Relaxed structures: P213 FeSi(100) on R-3m AgScO2(01-12)

2 cells of FeSi(100) on 2 of AgScO2(01-12), with [01-1] along [2-1-10]; the film is strained by +3.9% and +2.9% in the plane and −2.1% along its normal. The learned potential PET-MAD placed the film on the substrate, for up to three pairs of terminations. DFT then relaxed up to 6 Å on each side of the interface, with the rest of the substrate held and the rest of the film rigid, and the same atoms of each slab alone.

The interface (14 Ag, 44 Fe, 28 O, 14 Sc and 44 Si atoms), relaxed in r2SCAN+rVV10:
144
Lattice="6.3988 0 0 0 6.4604 0 0 0 56" pbc="T T F"
O 3.198 3.623 7.551
O 6.398 3.623 7.551
Ag 3.199 1.649 8.13
Ag 6.398 1.649 8.13
Sc 1.601 4.682 8.14
Sc 4.8 4.682 8.14
O 0 6.079 8.576
O 3.2 6.079 8.576
O 1.6 4.469 10.154
O 4.8 4.469 10.154
Ag 1.601 2.486 10.736
Ag 4.8 2.486 10.736
Sc 0 5.757 10.66
Sc 3.199 5.757 10.66
O 1.601 0.5 11.271
O 4.8 0.5 11.271
O 0 5.272 12.73
O 3.199 5.272 12.73
Sc 1.6 0.061 13.321
Sc 4.799 0.061 13.321
Ag 0 3.292 13.321
Ag 3.199 3.292 13.321
O 0 1.311 13.912
O 3.199 1.311 13.912
O 1.6 6.064 15.385
O 4.799 6.064 15.385
Sc 0 0.854 15.976
Sc 3.199 0.854 15.976
Ag 1.6 4.084 15.976
Ag 4.799 4.084 15.976
O 1.6 2.103 16.567
O 4.799 2.103 16.567
O 0 0.396 18.04
O 3.199 0.396 18.04
Sc 1.6 1.646 18.631
Sc 4.799 1.646 18.631
Ag 0 4.876 18.631
Ag 3.199 4.876 18.631
O 0 2.896 19.222
O 3.199 2.896 19.222
O 1.593 1.197 20.683
O 4.806 1.198 20.688
Sc 3.19 2.425 21.289
Sc 0.01 2.465 21.275
Ag 1.606 5.674 21.28
Ag 4.801 5.672 21.26
O 1.601 3.703 21.911
O 4.798 3.694 21.865
O 0.019 2.036 23.315
O 3.191 1.96 23.287
Ag 0.019 0.012 23.706
Sc 4.75 3.17 23.869
Sc 1.664 3.229 23.969
O 3.246 4.434 24.372
O 6.318 4.497 24.561
Ag 2.869 0.132 24.688
Si 6.058 5.125 26.161
Fe 0.514 0.876 26.283
Fe 3.663 4.057 26.309
Si 2.72 1.887 26.407
Si 5.218 2.342 26.919
Si 1.992 5.59 27.01
Fe 4.383 0.137 27.105
Fe 1.14 3.402 27.181
Fe 5.245 4.244 28.251
Si 6.269 0.159 28.396
Fe 2.079 1.01 28.383
Si 3.033 3.377 28.439
Si 0.428 2.802 29.207
Si 3.669 6.031 29.178
Fe 4.522 1.779 29.287
Fe 1.299 5.013 29.301
Fe 0.438 0.906 30.478
Fe 3.658 4.145 30.464
Si 5.825 5.008 30.541
Si 2.631 1.767 30.556
Fe 4.398 0.145 31.441
Si 5.251 2.345 31.354
Fe 1.199 3.375 31.441
Si 2.051 5.575 31.354
Fe 2.062 1.011 32.614
Fe 5.261 4.241 32.614
Si 6.282 0.156 32.707
Si 3.082 3.386 32.707
Si 0.451 2.807 33.507
Si 3.651 6.037 33.507
Fe 4.503 1.778 33.594
Fe 1.304 5.008 33.594
Fe 0.447 0.911 34.771
Fe 3.646 4.141 34.771
Si 2.623 1.766 34.859
Si 5.823 4.997 34.859
Fe 4.398 0.145 35.748
Si 5.251 2.345 35.661
Fe 1.199 3.375 35.748
Si 2.051 5.575 35.661
Fe 2.062 1.011 36.921
Fe 5.261 4.241 36.921
Si 6.282 0.156 37.014
Si 3.082 3.386 37.014
Si 0.451 2.807 37.813
Si 3.651 6.037 37.813
Fe 4.503 1.778 37.901
Fe 1.304 5.008 37.901
Fe 0.447 0.911 39.078
Fe 3.646 4.141 39.078
Si 2.623 1.766 39.166
Si 5.823 4.997 39.166
Si 5.251 2.345 39.967
Si 2.051 5.575 39.967
Fe 4.398 0.145 40.054
Fe 1.199 3.375 40.054
Fe 2.062 1.011 41.227
Fe 5.261 4.241 41.227
Si 6.282 0.156 41.32
Si 3.082 3.386 41.32
Si 0.451 2.807 42.12
Si 3.651 6.037 42.12
Fe 4.503 1.778 42.207
Fe 1.304 5.008 42.207
Fe 0.447 0.911 43.384
Fe 3.646 4.141 43.384
Si 2.623 1.766 43.472
Si 5.823 4.997 43.472
Si 5.258 2.347 44.262
Si 2.058 5.577 44.262
Fe 4.397 0.143 44.355
Fe 1.198 3.374 44.355
Fe 2.059 1.01 45.517
Fe 5.258 4.24 45.517
Si 6.277 0.155 45.616
Si 3.078 3.385 45.616
Si 0.451 2.782 46.415
Si 3.65 6.012 46.415
Fe 4.509 1.797 46.456
Fe 1.31 5.027 46.456
Fe 0.461 0.847 47.676
Fe 3.661 4.077 47.676
Si 2.623 1.782 47.877
Si 5.823 5.012 47.877
Fe 4.307 0.235 48.461
Si 5.353 2.453 48.486
Fe 1.108 3.465 48.461
Si 2.154 5.683 48.486

The strained slab of P213 FeSi(100) alone (44 Fe and 44 Si atoms), relaxed in r2SCAN+rVV10:
88
Lattice="6.3988 0 0 0 6.4604 0 0 0 35.84" pbc="T T F"
Fe 0.532 0.874 6.848
Si 2.733 1.944 6.824
Fe 3.731 4.104 6.848
Si 5.932 5.174 6.824
Si 5.263 2.393 7.45
Si 2.063 5.623 7.45
Fe 4.348 0.214 7.636
Fe 1.149 3.444 7.636
Si 6.253 0.185 8.919
Fe 2.069 1.06 8.861
Si 3.054 3.416 8.918
Fe 5.269 4.29 8.862
Si 0.455 2.844 9.695
Si 3.654 6.074 9.695
Fe 4.513 1.823 9.796
Fe 1.313 5.054 9.796
Fe 0.444 0.951 10.979
Fe 3.643 4.182 10.979
Si 2.629 1.818 11.058
Si 5.828 5.048 11.058
Fe 4.396 0.19 11.947
Si 5.248 2.39 11.861
Fe 1.196 3.42 11.947
Si 2.049 5.62 11.861
Fe 2.059 1.056 13.12
Fe 5.258 4.286 13.12
Si 6.279 0.2 13.213
Si 3.08 3.431 13.213
Si 0.449 2.851 14.013
Si 3.648 6.082 14.013
Fe 4.501 1.822 14.1
Fe 1.302 5.052 14.1
Fe 0.444 0.955 15.277
Fe 3.643 4.186 15.277
Si 2.621 1.811 15.366
Si 5.82 5.041 15.366
Si 5.248 2.39 16.167
Si 2.049 5.62 16.167
Fe 4.396 0.19 16.254
Fe 1.196 3.42 16.254
Fe 2.059 1.056 17.427
Fe 5.258 4.286 17.427
Si 6.279 0.2 17.52
Si 3.08 3.431 17.52
Si 0.449 2.851 18.319
Si 3.648 6.082 18.319
Fe 4.501 1.822 18.407
Fe 1.302 5.052 18.407
Fe 0.444 0.955 19.584
Fe 3.643 4.186 19.584
Si 2.621 1.811 19.672
Si 5.82 5.041 19.672
Si 5.248 2.39 20.474
Si 2.049 5.62 20.474
Fe 4.396 0.19 20.56
Fe 1.196 3.42 20.56
Fe 2.059 1.056 21.733
Fe 5.258 4.286 21.733
Si 6.279 0.2 21.826
Si 3.08 3.431 21.826
Si 0.449 2.851 22.626
Si 3.648 6.082 22.626
Fe 4.501 1.822 22.713
Fe 1.302 5.052 22.713
Fe 0.444 0.955 23.89
Fe 3.643 4.186 23.89
Si 2.621 1.811 23.979
Si 5.82 5.041 23.979
Si 5.255 2.391 24.769
Si 2.056 5.622 24.769
Fe 4.394 0.188 24.862
Fe 1.195 3.418 24.862
Fe 2.056 1.054 26.023
Fe 5.255 4.284 26.023
Si 6.275 0.199 26.122
Si 3.075 3.43 26.122
Si 0.448 2.827 26.921
Si 3.647 6.057 26.921
Fe 4.506 1.842 26.962
Fe 1.307 5.072 26.962
Fe 0.459 0.891 28.182
Fe 3.658 4.121 28.182
Si 2.621 1.827 28.383
Si 5.82 5.057 28.383
Fe 4.304 0.279 28.967
Si 5.351 2.497 28.992
Fe 1.105 3.509 28.967
Si 2.151 5.728 28.992
